Relaxed structures: Ho on CdTe(001)

The contact is strained to fit the semiconductor's face, in one or more orientations, and the learned potential PET-MAD chose the terminations. DFT then relaxed each cell, with the semiconductor's middle held.

A periodic cell with two interfaces (Cd33Ho50Te42), relaxed in r2SCAN:
125
Lattice="4.6391 4.6391 0 -13.9172 9.2781 0 -0.7948 -0.6464 38.2761" pbc="T T T"
Cd -2.319 2.32 0
Cd 2.32 2.32 0
Cd -6.959 6.959 0
Cd -2.319 6.959 0
Cd -6.959 11.598 0
Te -6.959 4.639 1.64
Te -2.32 4.639 1.64
Te 2.319 4.639 1.64
Te -11.598 9.278 1.64
Te -6.959 9.278 1.64
Cd -4.639 4.639 3.28
Cd 0 4.639 3.28
Cd -13.917 9.278 3.28
Cd -9.278 9.278 3.28
Cd -4.639 9.278 3.28
Te 0 2.32 4.92
Te -9.278 6.959 4.92
Te -4.639 6.959 4.92
Te 0 6.959 4.92
Te -9.278 11.598 4.92
Cd -2.348 3.266 6.358
Cd -6.997 11.484 6.422
Cd -6.796 6.054 6.503
Cd -2.295 6.066 6.519
Cd -11.557 11.34 6.851
Te -7.343 8.913 7.805
Cd -0.571 4.286 8.549
Ho -4.482 10.364 8.589
Te -3.891 2.877 8.937
Cd -6.025 4.943 8.988
Te -11.637 7.875 9.135
Cd -9.613 10.422 9.075
Te -3.591 7.373 9.181
Te 3.379 4.788 9.426
Ho 1.339 1.696 9.751
Ho -6.459 7.842 10.409
Ho -3.468 4.898 11.081
Ho 1.068 5.336 11.185
Ho -10.021 7.345 11.671
Ho -3.086 9.374 11.695
Ho -9.647 12.219 11.651
Te -1.113 3.425 12.347
Te -7.913 9.744 12.394
Te -0.699 7.491 12.511
Te -12.042 9.731 12.513
Te -5.057 6.793 12.806
Ho 1.416 3.146 14.359
Ho -7.652 7.191 14.478
Ho -2.531 2.039 14.711
Ho -1.218 5.542 14.813
Ho -10.019 9.958 14.831
Ho -6.448 10.965 14.867
Ho -4.955 4.654 14.987
Ho -3.802 8.422 15.032
Ho -13.803 8.888 14.967
Ho -6.12 8.688 17.376
Ho -3.327 6.159 17.53
Ho -9.625 7.748 17.489
Ho -4.407 2.545 17.62
Ho -0.883 3.449 17.628
Ho -7.043 5.205 17.572
Ho -12.198 10.46 17.556
Ho -8.579 11.462 17.586
Ho 2.627 4.665 17.669
Ho -4.079 8.177 20.045
Ho -7.583 7.203 20.126
Ho -10.093 9.946 20.123
Ho -6.5 10.709 20.099
Ho -4.943 4.678 20.173
Ho -1.252 5.766 20.331
Ho -13.598 8.933 20.442
Ho 1.373 3.286 20.622
Ho -2.272 2.322 20.823
Ho -9.777 7.781 22.592
Te -4.864 2.857 22.775
Ho -7.339 4.971 22.782
Ho -6.153 8.383 22.826
Ho -3.47 6.14 22.907
Ho -8.373 11.099 22.907
Ho -11.789 10.572 23.178
Ho -0.222 4.307 23.613
Ho 3.334 4.647 23.636
Te -5.861 10.417 25.02
Te -6.325 6.236 25.416
Ho -8.627 8.403 25.414
Te 0.203 1.925 25.601
Te -2.422 5.415 25.635
Cd -11.862 8.596 25.576
Ho -4.91 3.375 25.736
Te -9.758 11.404 25.683
Ho -3.93 8.233 25.957
Te 1.401 5.432 26.4
Ho -0.586 -0.2 27.653
Ho -0.922 3.836 27.718
Ho -7.336 10.609 27.795
Cd -10.187 8.841 28.011
Ho -7.617 6.766 28.245
Cd -2.124 8.212 28.39
Cd -5.045 8.689 28.697
Cd -3.827 3.848 28.759
Te -9.959 11.306 29.747
Te -0.717 1.74 29.962
Te -0.815 6.017 29.995
Te -5.449 6.098 30.213
Te -10.116 6.711 30.208
Cd -3.091 1.671 31.661
Cd -12.297 10.964 31.651
Cd -7.749 6.291 31.825
Cd -2.977 6.311 31.769
Cd -7.948 10.956 31.755
Te -3.114 3.993 33.356
Te 1.525 3.993 33.356
Te -12.392 8.632 33.356
Te -7.753 8.632 33.356
Te -3.114 8.632 33.356
Cd -5.434 3.993 34.996
Cd -0.795 3.993 34.996
Cd 3.844 3.993 34.996
Cd -10.073 8.632 34.996
Cd -5.434 8.632 34.996
Te -0.795 1.673 36.636
Te -10.073 6.312 36.636
Te -5.434 6.312 36.636
Te -0.795 6.312 36.636
Te -10.073 10.951 36.636

A periodic cell with two interfaces (Cd20Ho28Te26), relaxed in r2SCAN:
74
Lattice="4.6391 4.6391 0 -9.2781 4.6391 0 -1.9684 2.9086 37.9858" pbc="T T T"
Cd -2.32 2.32 0
Cd 2.32 2.32 0
Cd -2.32 6.959 0
Te -6.959 4.639 1.64
Te -2.32 4.639 1.64
Te 2.32 4.639 1.64
Cd -4.639 4.639 3.28
Cd 0 4.639 3.28
Cd -4.639 9.278 3.28
Te 0 2.32 4.92
Te -4.639 6.959 4.92
Te 0 6.959 4.92
Cd -2.303 7.335 6.474
Cd -6.939 6.975 6.562
Cd -2.338 2.716 6.662
Te -6.958 4.753 8.316
Cd -0.189 2.482 8.589
Te 2.335 4.439 8.664
Te -1.417 5.414 9.488
Ho -3.22 2.68 9.569
Ho -4.41 9.413 10.598
Cd -6.158 6.779 10.893
Ho 0.597 3.816 11.294
Te -5.131 4.002 11.6
Ho -2.809 6.342 11.924
Te -1.874 1.776 12.077
Te -3.902 8.68 13.594
Te -0.606 5.132 13.847
Ho -5.952 6.071 13.889
Ho -3.645 3.39 14.148
Ho 2.456 4.696 14.637
Ho -2.671 6.512 15.544
Ho -0.878 3.123 16.283
Ho -3.572 9.52 16.491
Ho 0.802 6.158 17.135
Ho -4.634 4.758 17.464
Ho -6.994 7.724 17.772
Ho -2.431 7.396 18.863
Ho -5.17 10.437 19.146
Ho -0.924 4.389 19.424
Ho 0.957 7.318 20.463
Ho -5.853 5.596 20.762
Ho -7.34 8.759 21.168
Te -4.215 8.43 21.327
Ho -2.098 6.184 21.941
Ho -0.747 2.244 22.48
Ho -4.055 4.092 23.716
Ho -5.494 7.297 23.89
Ho -2.773 9.25 23.901
Ho 0.655 5.445 23.96
Cd -2.04 6.311 24.89
Te -8.391 7.341 25.228
Cd -5.557 5.143 26.411
Te 1.197 7.344 26.449
Ho -5.951 9.967 26.441
Te -3.84 7.882 26.548
Ho -0.766 4.348 27.267
Cd -9.027 6.434 28.839
Te -7.403 8.968 29.065
Te -6.161 5.157 29.271
Ho -4.489 7.809 29.422
Te -2.059 5.692 29.683
Cd 0.211 5.24 31.334
Cd -4.266 5.094 31.397
Cd -4.583 10.004 31.416
Te -8.927 7.548 33.065
Te -4.288 7.548 33.065
Te 0.351 7.548 33.065
Cd -1.968 2.909 34.705
Cd -6.607 7.548 34.705
Cd -1.968 7.548 34.705
Te -6.607 5.228 36.346
Te -1.968 5.228 36.346
Te -6.607 9.867 36.346
